Monoclinic FrBr2 from first principles

The starting structure is a guess, made by putting other elements into another crystal's structure, with its cell estimated from like compounds, by learned potentials and a fit to DFT's volumes.

How was it computed?
r2SCAN: meta-GGA DFT (our DFT code), gave the structure
HSE06: hybrid DFT (our DFT code), relaxed for itself
PBEsol: plane-wave DFT (our DFT code), relaxed for itself
LDA+SOC: plane-wave DFT (VASP), at the r2SCAN geometry

Computing times, on virtual CPUs of a shared Intel Xeon server
Method | k-points | One run
r2SCAN (our DFT code) | 5×5×2 | 2.5 min on 1 CPU
r2SCAN (VASP) | 5×5×2 | not given
PBEsol (our DFT code) | 5×5×2 | 86 s on 1 CPU
LDA+SOC (VASP) | 5×5×2 | not given
LAK (VASP) | 5×5×2 | not given
TASK (VASP) | 5×5×2 | not given
HSE06 (our DFT code) | 5×5×2 | 3.5 min on 2 CPUs
B1WC (VASP) | 3×3×1 | not given
One run is the wall time to compute the 6-atom cell from scratch, at fixed geometry with those k-points, plus any analysis of its bands, orbitals and charges, which differs between methods.

The relaxed crystal lies within 0.1 Å of the higher symmetry I4/mmm. In a test of crystals so near a higher symmetry, about one in twenty had stopped over 1 meV per atom short of its minimum. The formation energy's elemental references include the Br2 molecule.

Where are the atoms?
The crystal is monoclinic (C2/m). Its primitive cell in POSCAR format:
FrBr2
1.0
5.0522 0.0055 0.0044
-0.0044 5.0426 -0.311
-2.5174 -1.8225 11.2525
Br Fr
4 2
Direct
0.8105 0.3105 0.1232
0.1895 0.6895 0.8768
0.9435 0.4435 0.3879
0.0565 0.5565 0.6121
0.6462 0.1462 0.7902
0.3538 0.8538 0.2098

What does the calculation predict?
Band gap (eV): r2SCAN gives 2.22, HSE06 gives 3.20, PBEsol gives 2.07, LDA+SOC gives 1.90
Formation energy (eV/atom): r2SCAN gives −1.479, HSE06 gives −1.328, PBEsol gives −1.348
Volume per atom (Å³): r2SCAN gives 47.31, HSE06 gives 50.50, PBEsol gives 44.82
Mean static permittivity: PBEsol gives 9.5
Bulk modulus (GPa): PBEsol gives 8
Harmonic-mean electron mass (m_e): r2SCAN gives 1.071, PBEsol gives 0.852

In r2SCAN the gap is nearly direct; the valence edge is mainly Br p; the conduction edge is mainly Br p.

What is known of its stability?
At 0 K, r2SCAN finds no imaginary vibration at the zone centre.